Relaxed surfaces of Ti9O2N4 (C2/m)

Miller indices refer to the conventional cell with roughly a = 5.2 Å, b = 8.9 Å, c = 7.3 Å, beta = 90.0°. A slab's termination, or an adsorbate's site, needn't be the most stable one. Unless it was free, the lattice is the bulk crystal's, which may come from another functional.

A (001) slab (8 N, 4 O and 18 Ti atoms), relaxed in r2SCAN with the first 15 atoms held:
30
Lattice="5.0941 0 0 -2.5471 4.5585 0 0 0 28.0228" pbc="T T F"
O 2.562 1.427 6.331
O 0.015 3.131 6.331
Ti 0.889 1.681 7.238
Ti 3.436 2.877 7.238
Ti 3.5 0 7.376
N -0.777 1.508 8.505
N 1.77 3.05 8.505
Ti 0.092 0 9.739
Ti 2.639 1.67 9.739
Ti 0.092 2.889 9.739
N 0.986 1.486 10.957
N -1.561 3.073 10.957
Ti 1.843 0 12.103
Ti -0.675 1.588 12.145
Ti 1.872 2.97 12.145
O 2.714 1.476 13.37
O 0.167 3.083 13.37
Ti 3.595 0 14.633
Ti 1.019 1.584 14.608
Ti -1.528 2.975 14.608
N -0.651 1.481 15.79
N 1.896 3.078 15.79
Ti 0.223 0 17.034
Ti 2.794 1.671 17.02
Ti 0.247 2.887 17.02
N 1.124 1.477 18.24
N -1.423 3.082 18.24
Ti 2.163 0 19.191
Ti -0.508 1.68 19.462
Ti 2.039 2.879 19.462

A (001) slab (8 N, 4 O and 18 Ti atoms), relaxed in r2SCAN with the first 15 atoms held:
30
Lattice="5.0941 0 0 -2.5471 4.5585 0 0 0 28.0228" pbc="T T F"
Ti -0.477 1.679 6.051
Ti 2.07 2.879 6.051
Ti 2.185 0 6.32
N 1.155 1.477 7.277
N -1.392 3.081 7.277
Ti 0.257 0 8.485
Ti 2.824 1.672 8.494
Ti 0.277 2.887 8.494
N -0.62 1.486 9.725
N 1.927 3.073 9.725
Ti 3.617 0 10.87
Ti 1.041 1.588 10.913
Ti -1.506 2.97 10.913
O 2.73 1.471 12.145
O 0.183 3.087 12.145
Ti 1.84 0 13.405
Ti -0.657 1.586 13.366
Ti 1.89 2.972 13.366
N 1.009 1.484 14.575
N -1.538 3.075 14.575
Ti 0.136 0 15.822
Ti 2.674 1.683 15.774
Ti 0.127 2.875 15.774
N -0.749 1.51 17.02
N 1.798 3.049 17.02
Ti 3.524 0 18.145
Ti 0.917 1.685 18.287
Ti 3.464 2.873 18.287
O 2.588 1.424 19.194
O 0.041 3.134 19.194

A (001) slab with F added as an adsorbate (1 F, 24 N, 12 O and 54 Ti atoms), relaxed in r2SCAN with the first 45 atoms held:
91
Lattice="-7.6412 4.5585 0 -7.6412 -4.5585 0 0 0 28.0228" pbc="T T F"
O -12.72 -1.427 6.331
O -7.626 -1.427 6.331
O -2.532 -1.427 6.331
O -12.72 1.427 6.331
O -7.626 1.427 6.331
O -2.532 1.427 6.331
Ti -6.753 -2.877 7.238
Ti -9.3 -1.681 7.238
Ti -4.206 -1.681 7.238
Ti -9.3 1.681 7.238
Ti -4.206 1.681 7.238
Ti -6.753 2.877 7.238
Ti -11.782 0 7.376
Ti -6.688 0 7.376
Ti -1.594 0 7.376
N -8.418 -3.05 8.505
N -10.965 -1.508 8.505
N -5.871 -1.508 8.505
N -10.965 1.508 8.505
N -5.871 1.508 8.505
N -8.418 3.05 8.505
Ti -10.097 -2.889 9.739
Ti -5.003 -2.889 9.739
Ti -7.55 -1.67 9.739
Ti -15.191 0 9.739
Ti -10.097 0 9.739
Ti -5.003 0 9.739
Ti -7.55 1.67 9.739
Ti -10.097 2.889 9.739
Ti -5.003 2.889 9.739
N -6.655 -3.073 10.957
N -9.202 -1.486 10.957
N -4.108 -1.486 10.957
N -9.202 1.486 10.957
N -4.108 1.486 10.957
N -6.655 3.073 10.957
Ti -8.316 -2.97 12.145
Ti -10.863 -1.588 12.145
Ti -5.769 -1.588 12.145
Ti -13.439 0 12.103
Ti -8.345 0 12.103
Ti -3.251 0 12.103
Ti -10.863 1.588 12.145
Ti -5.769 1.588 12.145
Ti -8.316 2.97 12.145
O -10.019 -3.082 13.37
O -12.57 -1.474 13.368
O -7.471 -1.477 13.37
O -12.57 1.474 13.368
O -7.471 1.477 13.37
O -10.019 3.082 13.37
Ti -6.625 -2.976 14.611
Ti -9.168 -1.579 14.607
Ti -4.073 -1.593 14.606
Ti -11.697 0 14.635
Ti -6.587 0 14.63
Ti -1.518 0 14.646
Ti -9.168 1.579 14.607
Ti -4.073 1.593 14.606
Ti -6.625 2.976 14.611
N -8.289 -3.071 15.789
N -10.842 -1.47 15.785
N -5.743 -1.484 15.788
N -10.842 1.47 15.785
N -5.743 1.484 15.788
N -8.289 3.071 15.789
Ti -9.936 -2.876 17.011
Ti -4.847 -2.883 17.026
Ti -7.391 -1.658 17.023
Ti -9.966 0 17.041
Ti -4.818 0 16.989
Ti -7.391 1.658 17.023
Ti -9.936 2.876 17.011
Ti -4.847 2.883 17.026
Ti -15.091 0 17.054
N -6.509 -3.084 18.237
N -9.063 -1.468 18.247
N -9.063 1.468 18.247
N -6.509 3.084 18.237
N -3.967 -1.472 18.256
N -3.967 1.472 18.256
Ti -2.779 0 19.096
Ti -13.153 0 19.231
Ti -8.026 0 19.244
Ti -8.163 -2.906 19.42
Ti -10.695 -1.668 19.448
Ti -5.633 -1.638 19.437
Ti -5.633 1.638 19.437
Ti -10.695 1.668 19.448
Ti -8.163 2.906 19.42
F -6.186 0 20.524

A (001) slab with F added as an adsorbate (1 F, 24 N, 12 O and 54 Ti atoms), relaxed in r2SCAN with the first 45 atoms held:
91
Lattice="-7.6412 4.5585 0 -7.6412 -4.5585 0 0 0 28.0228" pbc="T T F"
O -12.72 -1.427 6.331
O -7.626 -1.427 6.331
O -2.532 -1.427 6.331
O -12.72 1.427 6.331
O -7.626 1.427 6.331
O -2.532 1.427 6.331
Ti -6.753 -2.877 7.238
Ti -9.3 -1.681 7.238
Ti -4.206 -1.681 7.238
Ti -9.3 1.681 7.238
Ti -4.206 1.681 7.238
Ti -6.753 2.877 7.238
Ti -11.782 0 7.376
Ti -6.688 0 7.376
Ti -1.594 0 7.376
N -8.418 -3.05 8.505
N -10.965 -1.508 8.505
N -5.871 -1.508 8.505
N -10.965 1.508 8.505
N -5.871 1.508 8.505
N -8.418 3.05 8.505
Ti -10.097 -2.889 9.739
Ti -5.003 -2.889 9.739
Ti -7.55 -1.67 9.739
Ti -15.191 0 9.739
Ti -10.097 0 9.739
Ti -5.003 0 9.739
Ti -7.55 1.67 9.739
Ti -10.097 2.889 9.739
Ti -5.003 2.889 9.739
N -6.655 -3.073 10.957
N -9.202 -1.486 10.957
N -4.108 -1.486 10.957
N -9.202 1.486 10.957
N -4.108 1.486 10.957
N -6.655 3.073 10.957
Ti -8.316 -2.97 12.145
Ti -10.863 -1.588 12.145
Ti -5.769 -1.588 12.145
Ti -13.439 0 12.103
Ti -8.345 0 12.103
Ti -3.251 0 12.103
Ti -10.863 1.588 12.145
Ti -5.769 1.588 12.145
Ti -8.316 2.97 12.145
O -10.022 -3.083 13.369
O -12.568 -1.478 13.371
O -7.474 -1.476 13.37
O -12.568 1.476 13.371
O -7.472 1.476 13.371
O -10.021 3.084 13.368
Ti -6.622 -2.976 14.607
Ti -9.167 -1.59 14.609
Ti -4.077 -1.58 14.607
Ti -11.688 -0.002 14.628
Ti -6.6 -0.001 14.639
Ti -1.503 0.002 14.632
Ti -9.167 1.585 14.602
Ti -4.076 1.586 14.612
Ti -6.622 2.974 14.609
N -8.291 -3.08 15.793
N -10.842 -1.483 15.787
N -5.746 -1.482 15.79
N -10.842 1.478 15.78
N -5.743 1.485 15.793
N -8.289 3.077 15.785
Ti -9.945 -2.889 17.023
Ti -4.852 -2.89 17.018
Ti -7.397 -1.674 17.022
Ti -15.065 -0.002 17.037
Ti -9.956 -0.002 17.012
Ti -4.872 0.002 17.031
Ti -7.391 1.672 17.022
Ti -9.943 2.889 17
Ti -4.85 2.894 17.031
N -6.516 -3.078 18.24
N -9.059 -1.485 18.239
N -3.976 -1.479 18.225
N -9.066 1.468 18.221
N -3.973 1.492 18.255
N -6.517 3.077 18.255
Ti -8.068 -0.007 19.218
Ti -2.937 -0.014 19.171
Ti -13.186 0.012 19.26
Ti -5.612 -1.65 19.448
Ti -10.695 1.683 19.431
Ti -8.189 2.885 19.427
Ti -8.136 -2.903 19.462
Ti -10.674 -1.652 19.451
Ti -5.622 1.636 19.463
F -12.364 -1.438 20.614

A (001) slab with F added as an adsorbate (1 F, 24 N, 12 O and 54 Ti atoms), relaxed in r2SCAN with the first 45 atoms held:
91
Lattice="-7.6412 4.5585 0 -7.6412 -4.5585 0 0 0 28.0228" pbc="T T F"
O -12.72 -1.427 6.331
O -7.626 -1.427 6.331
O -2.532 -1.427 6.331
O -12.72 1.427 6.331
O -7.626 1.427 6.331
O -2.532 1.427 6.331
Ti -6.753 -2.877 7.238
Ti -9.3 -1.681 7.238
Ti -4.206 -1.681 7.238
Ti -9.3 1.681 7.238
Ti -4.206 1.681 7.238
Ti -6.753 2.877 7.238
Ti -11.782 0 7.376
Ti -6.688 0 7.376
Ti -1.594 0 7.376
N -8.418 -3.05 8.505
N -10.965 -1.508 8.505
N -5.871 -1.508 8.505
N -10.965 1.508 8.505
N -5.871 1.508 8.505
N -8.418 3.05 8.505
Ti -10.097 -2.889 9.739
Ti -5.003 -2.889 9.739
Ti -7.55 -1.67 9.739
Ti -15.191 0 9.739
Ti -10.097 0 9.739
Ti -5.003 0 9.739
Ti -7.55 1.67 9.739
Ti -10.097 2.889 9.739
Ti -5.003 2.889 9.739
N -6.655 -3.073 10.957
N -9.202 -1.486 10.957
N -4.108 -1.486 10.957
N -9.202 1.486 10.957
N -4.108 1.486 10.957
N -6.655 3.073 10.957
Ti -8.316 -2.97 12.145
Ti -10.863 -1.588 12.145
Ti -5.769 -1.588 12.145
Ti -13.439 0 12.103
Ti -8.345 0 12.103
Ti -3.251 0 12.103
Ti -10.863 1.588 12.145
Ti -5.769 1.588 12.145
Ti -8.316 2.97 12.145
O -10.02 -3.078 13.371
O -12.565 -1.476 13.371
O -7.476 -1.475 13.368
O -12.566 1.474 13.37
O -7.477 1.476 13.368
O -10.02 3.079 13.371
Ti -6.62 -2.966 14.603
Ti -9.173 -1.577 14.612
Ti -4.074 -1.581 14.608
Ti -11.697 0 14.649
Ti -6.596 0.001 14.629
Ti -1.498 0.001 14.623
Ti -9.174 1.579 14.613
Ti -4.073 1.577 14.611
Ti -6.62 2.967 14.602
N -8.296 -3.075 15.779
N -10.834 -1.488 15.797
N -5.746 -1.472 15.789
N -10.836 1.487 15.802
N -5.745 1.475 15.787
N -8.294 3.079 15.78
Ti -9.942 -2.898 17.027
Ti -4.855 -2.885 17.007
Ti -7.4 -1.671 17.016
Ti -15.023 0.005 16.988
Ti -7.402 1.669 17.009
Ti -9.942 2.897 17.029
Ti -4.843 2.878 17.014
Ti -9.976 -0.001 17.053
Ti -4.909 0.005 17.059
N -6.519 -3.076 18.239
N -9.064 -1.484 18.249
N -3.972 -1.486 18.204
N -9.077 1.485 18.243
N -3.966 1.468 18.249
N -6.516 3.091 18.218
Ti -13.089 0.006 19.156
Ti -8.028 0.009 19.194
Ti -3.049 -0.006 19.315
Ti -8.153 -2.903 19.434
Ti -8.146 2.91 19.411
Ti -10.709 -1.671 19.458
Ti -5.576 -1.698 19.481
Ti -10.684 1.711 19.529
Ti -5.622 1.717 19.452
F -3.952 -1.422 20.745
